Co3NiGa2 (P-3m1)

This crystal was built from Rh3NiGa2 (P-3m1; itself a constructed crystal) by replacing Rh by Co.

How was it computed?
Structure relaxed by r2SCAN in the program VASP. Relaxed separately: PBEsol (VASP), the machine-learned potential PET-OMat-S and BEEF-vdW (VASP).

Computing times, on virtual CPUs of a shared AMD EPYC server
Method | k-points | One run
r2SCAN (VASP) | 11×11×8 | not given
PBEsol (VASP) | 11×11×8 | not given
BEEF-vdW (VASP) | 11×11×8 | not given
PET-OMat-S | n/a | under 1 s on 1 CPU
PBEsol+DMFT (w2dynamics) | 14×14×10 | 19 min on 8 CPUs
One run is the wall time to compute the 6-atom cell from scratch, at fixed geometry with those k-points, plus any analysis of its bands, orbitals and charges, which differs between methods. DMFT's k-points and times are for primitive cells, which can have fewer atoms, and one run covers its bands and all the iterations of its loop.

r2SCAN tends to overstate a metal's moments. BEEF-vdW is a GGA with nonlocal correlation for dispersion forces, fitted with surface chemistry in mind. The density of states is a broadened average over interpolated bands, and can be 20% or more from the value at the Fermi level itself. Bulk Co3NiGa2 was computed with parallel spins. At its relaxed geometry under PBEsol, one antiparallel start ends about 15 meV per magnetic atom higher, and no other order was tried. That test may not hold for r2SCAN, which finds much larger moments.

Where are the atoms?
The crystal is trigonal (P-3m1). Its primitive cell in extended XYZ format, in Å:
6
Lattice="3.4555 1.995 0 -3.4555 1.995 0 0 0 4.937" pbc="T T T"
Ni 0 0 0
Ga -1.152 1.995 3.341
Ga 1.152 1.995 1.596
Co 0 0 2.469
Co -1.152 1.995 0.812
Co 1.152 1.995 4.125

What is known of its stability?
At 0 K, PET-OMat-S finds no imaginary vibration in a supercell of 48 atoms.

What does the calculation predict?
Property | r2SCAN | PBEsol | PET-OMat-S | BEEF-vdW
Formation energy (eV/atom) | −0.121 | −0.206 | −0.156 | −0.149
Spin moment per atom (μB) | 0.57 | 0.32 | n/a | 0.42
Volume per atom (Å³) | 11.35 | 11.07 | 11.58 | 11.72
Bulk modulus (GPa) | n/a | n/a | 181 | n/a
Density of states at E_F (states/eV per atom) | 0.57 | 0.88 | n/a | 0.81

It has no band gap in r2SCAN, and the states at the Fermi level are mainly Co d. Dynamical mean-field theory (PBEsol+DMFT in w2dynamics; U = 7.3 eV and J = 0.88 eV on Co d; U = 8.5 eV and J = 0.93 eV on Ni d) describes the paramagnet at 600 K. Such results depend on U and J. The paramagnet is a Fermi liquid. It has a mass enhancement of 1.9 and no large unscreened d moment.